Relaxed point defects in CuGaMg2Te4 (I-42m)

Each is one defect in a periodic cell, named by the atoms that it adds and removes. Nearby atoms may have rearranged, and its site needn't be the most stable one. Unless it was free, the lattice is the bulk crystal's, which may come from another functional.

Hf in place of one Ga atom (Cu6Ga5HfMg12Te24, charge +1), loosely relaxed in r2SCAN+rVV10:
48
Lattice="3.0977 -9.293 -6.2672 3.0977 9.293 -6.2672 9.293 -3.0977 6.2672" pbc="T T T"
Mg 6.169 -3.153 -9.444
Te 7.838 -1.655 -7.763
Te 4.558 1.642 -7.756
Te 4.633 -4.644 -7.713
Ga 6.191 -6.211 -6.264
Hf 6.198 -0.006 -6.281
Cu 9.341 -3.159 -6.218
Te 4.618 -7.772 -4.824
Te 7.751 -4.64 -4.82
Te 13.964 -4.625 -4.818
Te 4.548 -1.63 -4.787
Te 10.816 -1.554 -4.836
Te 7.838 1.628 -4.785
Te 4.655 4.614 -4.827
Mg 6.24 -9.279 -3.184
Mg 3.115 -6.154 -3.184
Mg 12.349 -3.118 -3.176
Mg 9.294 -6.195 -3.131
Mg 6.209 -3.137 -3.1
Mg 3.043 0.02 -3.091
Mg 9.335 -0.022 -3.088
Mg 6.182 3.119 -3.085
Te 7.731 -7.736 -1.452
Te 7.716 -1.525 -1.452
Te 10.863 -10.863 -1.442
Te 4.648 -4.673 -1.437
Te 10.846 -4.647 -1.447
Te 1.517 -1.543 -1.432
Te 4.658 1.521 -1.443
Te 10.852 1.557 -1.433
Te 7.751 4.658 -1.438
Cu 12.329 -6.251 -0.058
Ga 9.299 -9.301 -0.016
Cu 6.265 -6.138 -0.04
Ga 3.101 -3.084 0.002
Ga 9.286 -3.081 -0.001
Cu 6.202 0.008 -0.005
Cu 12.341 0.054 0.05
Ga 9.286 3.096 0.025
Cu 12.386 6.193 0
Te 10.83 -7.723 1.44
Te 4.686 -1.538 1.43
Te 10.851 -1.524 1.448
Te 7.716 1.531 1.449
Te 7.737 -4.64 1.454
Mg 9.286 -6.187 3.134
Mg 6.198 -3.089 3.139
Mg 9.278 0.003 3.134

Hf in place of one Ga atom (Cu6Ga5HfMg12Te24, atomic moments summing to 0.6 μB), relaxed in r2SCAN+rVV10:
48
Lattice="3.0977 -9.293 -6.2672 3.0977 9.293 -6.2672 9.293 -3.0977 6.2672" pbc="T T T"
Cu 6.192 -0.004 -12.53
Mg 6.209 -3.122 -9.416
Te 4.633 -4.638 -7.723
Te 7.862 -1.662 -7.746
Te 4.543 1.675 -7.735
Ga 6.188 -6.203 -6.262
Hf 6.215 0.014 -6.285
Ga 12.372 -0.021 -6.26
Ga 6.202 6.188 -6.264
Cu 9.325 -3.157 -6.218
Te 4.617 -7.769 -4.816
Te 7.743 -4.639 -4.803
Te 13.973 -4.62 -4.793
Te 4.536 -1.64 -4.821
Te 10.794 -1.565 -4.814
Te 7.864 1.661 -4.78
Te 4.662 4.61 -4.806
Mg 6.216 -9.305 -3.164
Mg 3.087 -6.17 -3.162
Mg 9.293 -6.198 -3.128
Mg 6.177 -3.095 -3.125
Mg 12.385 -3.077 -3.15
Mg 3.08 -0.012 -3.116
Mg 9.322 0.021 -3.095
Mg 6.219 3.107 -3.09
Mg 12.386 3.099 -3.134
Mg 9.289 6.196 -3.128
Te 7.729 -7.742 -1.455
Te 10.851 -4.64 -1.462
Te 7.725 -1.52 -1.462
Te 10.852 -10.864 -1.436
Te 4.662 -4.673 -1.448
Te 1.525 -1.544 -1.431
Te 4.657 1.529 -1.447
Te 10.871 1.553 -1.414
Te 7.744 4.67 -1.417
Cu 12.325 -6.247 -0.058
Cu 6.269 -6.138 -0.026
Ga 9.3 -3.069 0
Cu 6.207 0.009 -0.012
Ga 9.303 3.109 0.014
Cu 12.353 0.056 0.058
Te 10.827 -7.729 1.427
Te 7.75 -4.632 1.448
Te 4.687 -1.535 1.425
Te 7.722 1.536 1.447
Te 10.862 -1.519 1.465
Mg 9.274 0.002 3.138

Hf in place of one Ga atom (Cu6Ga5HfMg12Te24, charge +1), relaxed in HSE06:
48
Lattice="3.0977 -9.293 -6.2672 3.0977 9.293 -6.2672 9.293 -3.0977 6.2672" pbc="T T T"
Mg 6.17 -3.16 -9.445
Te 7.81 -1.625 -7.769
Te 4.588 1.61 -7.762
Te 4.642 -4.651 -7.716
Ga 6.189 -6.206 -6.265
Hf 6.202 -0.007 -6.278
Cu 9.331 -3.154 -6.224
Te 4.632 -7.762 -4.82
Te 7.741 -4.65 -4.814
Te 13.956 -4.642 -4.807
Te 4.578 -1.602 -4.779
Te 10.82 -1.543 -4.831
Te 7.808 1.603 -4.776
Te 4.667 4.619 -4.824
Mg 6.244 -9.275 -3.186
Mg 3.118 -6.153 -3.19
Mg 12.346 -3.122 -3.181
Mg 9.294 -6.197 -3.13
Mg 6.214 -3.141 -3.097
Mg 3.041 0.025 -3.09
Mg 9.337 -0.024 -3.085
Mg 6.177 3.124 -3.079
Te 7.737 -7.747 -1.454
Te 10.834 -4.632 -1.453
Te 7.731 -1.541 -1.456
Te 10.849 -10.848 -1.448
Te 4.63 -4.662 -1.444
Te 1.53 -1.555 -1.437
Te 4.644 1.535 -1.446
Te 10.847 1.567 -1.44
Te 7.76 4.65 -1.443
Ga 9.296 -9.298 -0.014
Cu 12.339 -6.236 -0.05
Cu 6.247 -6.143 -0.038
Ga 3.101 -3.085 0.003
Ga 9.285 -3.084 0.002
Cu 6.202 0.006 -0.004
Cu 12.352 0.047 0.039
Ga 9.29 3.096 0.023
Cu 12.384 6.193 0.001
Te 10.824 -7.73 1.442
Te 4.676 -1.55 1.437
Te 10.845 -1.535 1.449
Te 7.741 -4.635 1.456
Te 7.728 1.544 1.453
Mg 9.287 -6.186 3.131
Mg 6.2 -3.09 3.139
Mg 9.28 0.003 3.132

Hf in place of one Ga atom (Cu6Ga5HfMg12Te24, atomic moments summing to 0.6 μB), loosely relaxed in HSE06:
48
Lattice="3.0977 -9.293 -6.2672 3.0977 9.293 -6.2672 9.293 -3.0977 6.2672" pbc="T T T"
Mg 6.21 -3.13 -9.416
Te 7.858 -1.651 -7.771
Te 4.549 1.665 -7.764
Te 4.641 -4.653 -7.728
Ga 6.185 -6.202 -6.262
Cu 15.481 -3.104 -6.26
Hf 6.212 0.013 -6.274
Ga 12.367 -0.017 -6.264
Cu 9.318 -3.159 -6.225
Te 4.63 -7.759 -4.812
Te 7.731 -4.656 -4.795
Te 13.96 -4.639 -4.784
Te 4.535 -1.634 -4.79
Te 10.802 -1.553 -4.812
Te 7.864 1.658 -4.756
Te 4.675 4.622 -4.801
Mg 6.222 -9.305 -3.173
Mg 3.091 -6.167 -3.168
Mg 12.379 -3.079 -3.156
Mg 9.294 -6.2 -3.129
Mg 6.178 -3.099 -3.123
Mg 3.073 -0.011 -3.108
Mg 9.326 0.02 -3.091
Mg 6.217 3.109 -3.086
Te 7.739 -7.753 -1.466
Te 4.644 -4.656 -1.454
Te 10.835 -4.627 -1.469
Te 7.74 -1.537 -1.466
Te 4.643 1.543 -1.45
Te 10.838 -10.85 -1.44
Te 1.535 -1.559 -1.432
Te 10.861 1.575 -1.421
Te 7.763 4.657 -1.426
Cu 12.329 -6.24 -0.049
Cu 6.261 -6.137 -0.028
Ga 3.106 -3.101 0.007
Ga 9.304 -3.069 0
Cu 6.207 0.009 -0.013
Cu 12.358 0.054 0.047
Ga 9.303 3.109 0.021
Te 10.817 -7.741 1.432
Te 4.682 -1.548 1.431
Te 7.76 -4.62 1.452
Te 10.852 -1.529 1.471
Te 7.735 1.547 1.453
Mg 9.293 -6.189 3.129
Mg 6.196 -3.096 3.137
Mg 9.274 -0.001 3.139
